Relaxed crystal structures

YSnF7 (P21/c), relaxed in r2SCAN:
{"group": "P2_1/c", "cell": {"a": 8.869, "b": 5.563, "c": 11.965, "beta": 117.62}, "sites": [["Y", "4e", 0.1865, 0.2416, 0.2654], ["Sn", "4e", 0.272, 0.7433, 0.043], ["F", "4e", 0.0226, 0.7413, 0.9462], ["F", "4e", 0.0327, 0.5863, 0.7331], ["F", "4e", 0.2558, 0.5448, 0.1741], ["F", "4e", 0.2722, 0.0253, 0.1425], ["F", "4e", 0.2783, 0.055, 0.4553], ["F", "4e", 0.2909, 0.5493, 0.417], ["F", "4e", 0.4791, 0.2268, 0.3604]]}

Tl2SnF6 (P-3m1), relaxed in r2SCAN:
{"group": "P-3m1", "cell": {"a": 6.041, "c": 4.799}, "sites": [["Sn", "1a", 0, 0, 0], ["Tl", "2d", "1/3", "2/3", 0.6876], ["F", "6i", 0.1574, 0.8426, 0.2284]]}

PbSnF6 (R-3), relaxed in r2SCAN:
{"group": "R-3", "cell": {"a": 7.209, "c": 7.184}, "sites": [["Sn", "3a", 0, 0, 0], ["Pb", "3b", 0, 0, 0.5], ["F", "18f", 0.1736, 0.2388, 0.172]]}

TlY2F7 (Cmmm), relaxed in r2SCAN:
{"group": "Cmmm", "cell": {"a": 7.008, "b": 11.288, "c": 4.347}, "sites": [["Tl", "2a", 0, 0, 0], ["Y", "4j", 0, 0.3067, 0.5], ["F", "2c", 0.5, 0, 0.5], ["F", "4i", 0, 0.2924, 0], ["F", "8q", 0.1891, 0.1446, 0.5]]}

TlY2F7 (Pmmn), relaxed in r2SCAN:
{"group": "Pmmn", "origin": 2, "cell": {"a": 6.978, "b": 11.192, "c": 4.353}, "sites": [["Tl", "2a", 0.25, 0.25, 0.0382], ["Y", "4e", 0.25, 0.5571, 0.4756], ["F", "2b", 0.25, 0.75, 0.3868], ["F", "4e", 0.25, 0.5374, 0.9759], ["F", "8g", 0.0581, 0.1059, 0.4536]]}

YBiF6 (Pmn21), relaxed in r2SCAN:
{"group": "Pmn2_1", "cell": {"a": 6.913, "b": 6.374, "c": 4.797}, "sites": [["Bi", "2a", 0, 0.1185, 0.048], ["Y", "2a", 0, 0.6069, 0.4787], ["F", "2a", 0, 0.2778, 0.6309], ["F", "2a", 0, 0.7954, 0.8723], ["F", "4b", 0.1877, 0.8918, 0.3687], ["F", "4b", 0.1905, 0.4331, 0.1636]]}

YCdF5 (C2/c), relaxed in r2SCAN:
{"group": "C2/c", "cell": {"a": 4.197, "b": 15.064, "c": 5.539, "beta": 95.35}, "sites": [["Y", "4e", 0, 0.4213, 0.25], ["Cd", "4e", 0, 0.1803, 0.25], ["F", "8f", 0.4965, 0.1969, 0.4952], ["F", "8f", 0.2601, 0.044, 0.3842], ["F", "4e", 0, 0.8729, 0.25]]}

ZnSnF6 (R-3), relaxed in r2SCAN:
{"group": "R-3", "cell": {"a": 5.139, "c": 13.93}, "sites": [["Sn", "3a", 0, 0, 0], ["Zn", "3b", 0, 0, 0.5], ["F", "18f", 0.2935, 0.3295, 0.0822]]}

ZnSnF6 (R-3), relaxed in PBE0:
{"group": "R-3", "cell": {"a": 5.392, "c": 13.843}, "sites": [["Sn", "3a", 0, 0, 0], ["Zn", "3b", 0, 0, 0.5], ["F", "18f", 0.2562, 0.3277, 0.0819]]}
